Relaxed point defects in Sc4Hf3O12 (P-1)

Each is one defect in a periodic cell, named by the atoms that it adds and removes. Nearby atoms may have rearranged, and its site needn't be the most stable one. Unless it was free, the lattice is the bulk crystal's, which may come from another functional.

Sb in place of one Hf atom (Hf17O72SbSc24, charge +1), loosely relaxed in r2SCAN:
114
Lattice="-7.1892 6.068 -0.0024 1.984 2.3596 -11.8184 -4.0895 -12.127 0.0025" pbc="T T T"
O -2.851 -8.799 -11.388
O -3.884 -2.736 -11.397
O -7.841 -1.277 -11.384
O -1.674 -1.308 -11.397
O -4.91 3.329 -11.393
O -2.718 4.784 -11.398
Sc -5.787 -1.902 -11.174
Sc 0.394 -1.89 -11.167
Sc -0.659 4.172 -11.183
O -5.915 -4.474 -10.756
O -6.954 1.603 -10.775
O -0.799 1.574 -10.762
Hf -3.865 -4.777 -10.693
Hf -4.898 1.288 -10.713
Hf 1.257 1.29 -10.696
O -3.46 -6.618 -9.933
O -4.486 -0.554 -9.946
O -5.518 5.509 -9.942
Sc -1.707 -7.817 -9.689
Sc -2.73 -1.75 -9.685
Sc -3.756 4.312 -9.688
O -3.497 2.2 -9.46
O -8.622 -3.852 -9.443
O -2.464 -3.854 -9.441
O -6.404 -2.266 -9.19
O -0.246 -2.273 -9.192
O -1.295 3.793 -9.203
Hf -6.694 -4.258 -8.869
Hf -7.723 1.803 -8.875
Hf -1.569 1.8 -8.876
O -7.008 -6.28 -8.465
O -8.056 -0.217 -8.482
O -1.888 -0.221 -8.475
O -4.722 -4.748 -8.42
O -5.757 1.306 -8.428
O 0.401 1.309 -8.427
Sc -4.486 -6.843 -8.061
Sc -5.501 -0.78 -8.058
Sc -6.531 5.284 -8.059
O -2.693 -8.003 -7.774
O -3.72 -1.943 -7.771
O -4.753 4.115 -7.786
Sc -9.587 -3.837 -7.031
Sc -3.435 -3.84 -7.022
O -2.333 1.945 -6.955
Sc -4.465 2.224 -7.034
O -7.448 -4.09 -6.949
O -1.287 -4.143 -6.936
Hf -7.65 -6.692 -6.56
Hf -8.702 -0.618 -6.578
Hf -2.517 -0.614 -6.567
O -5.614 -7.379 -6.37
O -3.363 -5.878 -6.35
O -6.66 -1.275 -6.363
O -0.489 -1.327 -6.381
O -4.381 0.184 -6.337
O -5.417 6.247 -6.349
O -3.878 -9.953 -5.467
O -5.961 2.164 -5.475
O -4.915 -3.886 -5.447
O -8.812 -2.384 -5.444
O -2.64 -2.4 -5.423
O -3.691 3.659 -5.439
Hf -6.781 -3.071 -5.255
Hf -0.619 -3.089 -5.262
Hf -1.658 2.963 -5.254
O -6.969 -5.656 -4.871
O -1.843 0.409 -4.866
Sc -4.84 -5.952 -4.809
Sc -5.849 0.139 -4.802
Sc 0.292 0.128 -4.792
O -8.055 0.404 -4.798
O -4.544 -7.831 -4.04
O -5.571 -1.745 -4.027
O -6.64 4.29 -4.03
Sc -2.769 -8.988 -3.785
Sc -3.804 -2.909 -3.769
Sc -4.835 3.143 -3.76
O -3.449 -5.053 -3.425
O -9.694 -5.013 -3.407
O -4.59 1.038 -3.382
O -1.237 -3.566 -3.297
O -7.426 -3.466 -3.344
O -2.284 2.573 -3.338
Hf -7.728 -5.5 -2.953
Sb -1.573 -5.495 -2.953
Hf -2.603 0.556 -2.942
O -9.061 -1.344 -2.657
O -8.011 -7.489 -2.631
O -2.872 -1.448 -2.628
O -5.775 -5.892 -2.397
O -6.911 0.191 -2.381
O -0.676 0.158 -2.366
Sc -5.52 -8.014 -2.132
Sc -6.555 -1.963 -2.13
Sc -7.585 4.124 -2.102
O -3.745 -9.201 -1.888
O -4.808 -3.173 -1.902
O -5.838 2.922 -1.884
O -8.5 -5.287 -1.063
O -2.298 -5.255 -1.132
Hf -10.553 -4.984 -1.115
Hf -4.413 -4.998 -1.099
O -3.38 0.776 -1.06
Hf -5.428 1.094 -1.106
Sc -8.626 -7.856 -0.643
Sc -9.669 -1.817 -0.629
Sc -3.507 -1.813 -0.643
O -5.423 -0.966 -0.473
O -6.57 -8.473 -0.435
O -4.362 -7.02 -0.427
O -7.62 -2.42 -0.449
O -1.456 -2.422 -0.426
O -6.446 5.098 -0.435

Sb in place of one Hf atom (Hf17O72SbSc24, atomic moments summing to 0.9 μB), loosely relaxed in r2SCAN:
114
Lattice="-7.1892 6.068 -0.0024 1.984 2.3596 -11.8184 -4.0895 -12.127 0.0025" pbc="T T T"
O -2.861 -8.796 -11.39
O -3.887 -2.728 -11.384
O -7.846 -1.288 -11.377
O -1.682 -1.289 -11.396
O -4.919 3.342 -11.38
O -2.726 4.79 -11.383
Sc -5.78 -1.903 -11.168
Sc 0.372 -1.89 -11.185
Sc -0.668 4.173 -11.176
O -5.919 -4.472 -10.755
O -6.947 1.607 -10.768
O -0.805 1.589 -10.754
Hf -3.863 -4.767 -10.71
Hf -4.897 1.293 -10.692
Hf 1.25 1.292 -10.706
O -3.45 -6.61 -9.935
O -4.468 -0.544 -9.92
O -5.533 5.521 -9.938
Sc -1.708 -7.817 -9.685
Sc -2.72 -1.749 -9.691
Sc -3.782 4.328 -9.687
O -2.467 -3.857 -9.457
O -8.616 -3.849 -9.464
O -3.502 2.221 -9.424
O -6.401 -2.263 -9.185
O -0.263 -2.258 -9.208
O -1.271 3.803 -9.19
Hf -6.694 -4.254 -8.872
Hf -7.726 1.817 -8.882
Hf -1.567 1.813 -8.863
O -7.022 -6.272 -8.477
O -8.056 -0.205 -8.477
O -1.878 -0.209 -8.457
O -4.726 -4.753 -8.411
O -5.759 1.317 -8.426
O 0.403 1.322 -8.414
Sc -4.457 -6.837 -8.056
Sc -5.483 -0.776 -8.056
Sc -6.553 5.292 -8.055
O -2.685 -8.004 -7.769
O -3.713 -1.947 -7.78
O -4.765 4.139 -7.78
O -1.302 -4.056 -6.988
Sc -9.602 -3.83 -7.008
Sc -3.428 -3.832 -7.026
Sc -4.445 2.246 -7.048
O -7.473 -4.114 -6.949
O -2.312 2.005 -6.947
Hf -7.653 -6.653 -6.564
Hf -2.506 -0.654 -6.552
Hf -8.659 -0.612 -6.569
O -5.601 -7.335 -6.372
O -6.637 -1.318 -6.388
O -0.482 -1.33 -6.376
O -4.36 0.192 -6.365
O -3.32 -5.863 -6.322
O -5.427 6.258 -6.335
O -3.882 -9.943 -5.454
O -4.918 -3.875 -5.487
O -5.903 2.212 -5.494
O -8.801 -2.361 -5.415
O -2.647 -2.409 -5.422
O -3.672 3.71 -5.435
Hf -0.61 -3.136 -5.253
Hf -1.646 3.018 -5.255
Hf -6.778 -3.092 -5.25
O -7.901 0.542 -4.961
O -6.961 -5.637 -4.865
O -1.851 0.387 -4.866
Sc -4.831 -5.912 -4.805
Sc -5.819 0.148 -4.826
Sc 0.274 0.119 -4.784
O -4.523 -7.795 -4.023
O -5.598 -1.746 -4.034
O -6.63 4.29 -4.032
Sc -3.832 -2.887 -3.751
Sc -4.833 3.15 -3.775
Sc -2.766 -8.991 -3.746
O -9.709 -5.009 -3.392
O -4.574 1.059 -3.407
O -2.272 2.585 -3.352
O -3.653 -4.956 -3.331
O -7.393 -3.503 -3.343
O -1.272 -3.518 -3.316
Sb -1.61 -5.536 -2.982
Hf -7.74 -5.51 -2.943
Hf -2.609 0.568 -2.947
O -8.028 -7.499 -2.624
O -2.907 -1.422 -2.617
O -8.958 -1.516 -2.545
O -0.681 0.149 -2.375
O -6.873 0.179 -2.383
O -5.84 -5.919 -2.325
Sc -5.529 -8.01 -2.118
Sc -6.619 -1.949 -2.124
Sc -7.599 4.11 -2.123
O -3.786 -9.216 -1.874
O -4.845 -3.119 -1.856
O -5.848 2.917 -1.883
O -8.512 -5.284 -1.057
O -2.331 -5.286 -1.096
Hf -10.562 -4.99 -1.115
Hf -4.413 -4.975 -1.136
O -3.39 0.795 -1.063
Hf -5.444 1.086 -1.105
Sc -8.639 -7.864 -0.64
Sc -9.672 -1.823 -0.605
Sc -3.533 -1.801 -0.639
O -6.583 -8.481 -0.43
O -4.376 -7.024 -0.427
O -7.603 -2.432 -0.39
O -1.466 -2.414 -0.431
O -5.428 -0.944 -0.424
O -6.454 5.097 -0.434

Sb in place of one Hf atom (Hf17O72SbSc24, charge -1), relaxed in r2SCAN:
114
Lattice="-7.1892 6.068 -0.0024 1.984 2.3596 -11.8184 -4.0895 -12.127 0.0025" pbc="T T T"
O -2.864 -8.798 -11.403
O -3.895 -2.727 -11.401
O -7.846 -1.283 -11.404
O -1.677 -1.291 -11.37
O -2.716 4.809 -11.381
O -4.887 3.341 -11.344
Sc -5.789 -1.881 -11.176
Sc 0.388 -1.91 -11.155
Sc -0.668 4.182 -11.186
O -5.935 -4.472 -10.776
O -6.934 1.629 -10.774
Hf -3.88 -4.756 -10.692
Hf -4.896 1.296 -10.683
Hf 1.264 1.28 -10.698
O -0.787 1.577 -10.749
O -3.498 -6.614 -9.946
O -4.474 -0.548 -9.934
O -5.488 5.527 -9.927
Sc -1.755 -7.807 -9.725
Sc -2.732 -1.745 -9.689
Sc -3.73 4.312 -9.675
O -8.608 -3.846 -9.474
O -2.443 -3.832 -9.497
O -3.502 2.196 -9.402
O -6.378 -2.263 -9.195
O -0.221 -2.256 -9.19
O -1.321 3.787 -9.221
Hf -6.692 -4.234 -8.885
Hf -7.728 1.811 -8.876
Hf -1.554 1.795 -8.859
O -8.073 -0.2 -8.633
O -6.926 -6.28 -8.47
O -4.702 -4.692 -8.502
O -1.884 -0.219 -8.467
O -5.763 1.309 -8.418
O 0.408 1.296 -8.414
Sc -4.557 -6.802 -8.084
Sc -5.483 -0.785 -8.048
Sc -6.521 5.279 -8.036
O -2.761 -8.056 -7.811
O -3.709 -1.942 -7.779
O -4.713 4.156 -7.781
Sc -4.438 2.245 -7.056
O -7.425 -4.165 -6.96
O -1.317 -4.015 -6.986
Sc -9.586 -3.853 -6.981
Sc -3.44 -3.823 -7.013
O -2.301 1.992 -6.95
Hf -7.627 -6.64 -6.559
Hf -2.49 -0.659 -6.553
Sb -8.755 -0.644 -6.62
O -5.63 -7.375 -6.372
O -3.504 -5.844 -6.424
O -6.522 -1.39 -6.353
O -0.47 -1.313 -6.363
O -4.334 0.208 -6.379
O -5.413 6.245 -6.319
O -5.874 2.234 -5.525
O -3.912 -9.985 -5.447
O -4.887 -3.873 -5.429
O -8.792 -2.595 -5.401
O -2.637 -2.404 -5.42
O -3.671 3.715 -5.425
Hf -1.66 2.998 -5.252
Hf -0.607 -3.189 -5.202
Hf -6.761 -3.108 -5.224
O -6.955 -5.619 -4.852
Sc -5.81 0.132 -4.858
O -1.867 0.382 -4.857
Sc -4.832 -5.918 -4.791
Sc 0.268 0.097 -4.783
O -7.815 0.701 -4.748
O -4.539 -7.82 -4.043
O -5.566 -1.738 -3.991
O -6.63 4.267 -4.019
Sc -2.79 -9.007 -3.758
Sc -4.824 3.144 -3.777
Sc -3.758 -2.928 -3.733
O -9.7 -5.026 -3.373
O -3.529 -5.043 -3.389
O -4.595 1.05 -3.4
O -7.349 -3.494 -3.273
O -1.363 -3.422 -3.269
O -2.293 2.584 -3.342
Hf -7.723 -5.494 -2.93
Hf -8.733 0.582 -2.918
Hf -2.622 0.567 -2.943
O -9.068 -1.413 -2.657
O -8.022 -7.489 -2.627
O -2.937 -1.397 -2.588
O -5.797 -5.919 -2.354
O -0.686 0.153 -2.381
O -6.863 0.14 -2.233
Sc -5.526 -8.012 -2.123
Sc -6.52 -1.95 -2.102
Sc -7.599 4.12 -2.114
O -3.788 -9.216 -1.876
O -4.784 -3.161 -1.859
O -5.849 2.909 -1.878
O -8.5 -5.285 -1.052
Hf -10.551 -4.99 -1.127
Hf -4.391 -5.002 -1.104
O -3.382 0.813 -1.057
Hf -5.435 1.084 -1.087
O -2.338 -5.275 -1.045
Sc -8.635 -7.861 -0.65
Sc -9.657 -1.794 -0.647
Sc -3.507 -1.822 -0.618
O -6.58 -8.467 -0.438
O -4.368 -7.034 -0.424
O -7.612 -2.41 -0.419
O -1.449 -2.428 -0.412
O -5.385 -0.971 -0.381
O -6.448 5.104 -0.437
